Relaxed crystal structures

NaLi2N (P63/mmc), relaxed in r2SCAN:
{"group": "P6_3/mmc", "cell": {"a": 4.107, "c": 6.335}, "sites": [["Na", "2b", 0, 0, 0.25], ["Li", "4f", "1/3", "2/3", 0.5558], ["N", "2c", "1/3", "2/3", 0.25]]}

Li2CuN (P63/mmc), relaxed in r2SCAN:
{"group": "P6_3/mmc", "cell": {"a": 3.599, "c": 6.388}, "sites": [["Cu", "2b", 0, 0, 0.25], ["Li", "4f", "1/3", "2/3", 0.5675], ["N", "2c", "1/3", "2/3", 0.25]]}
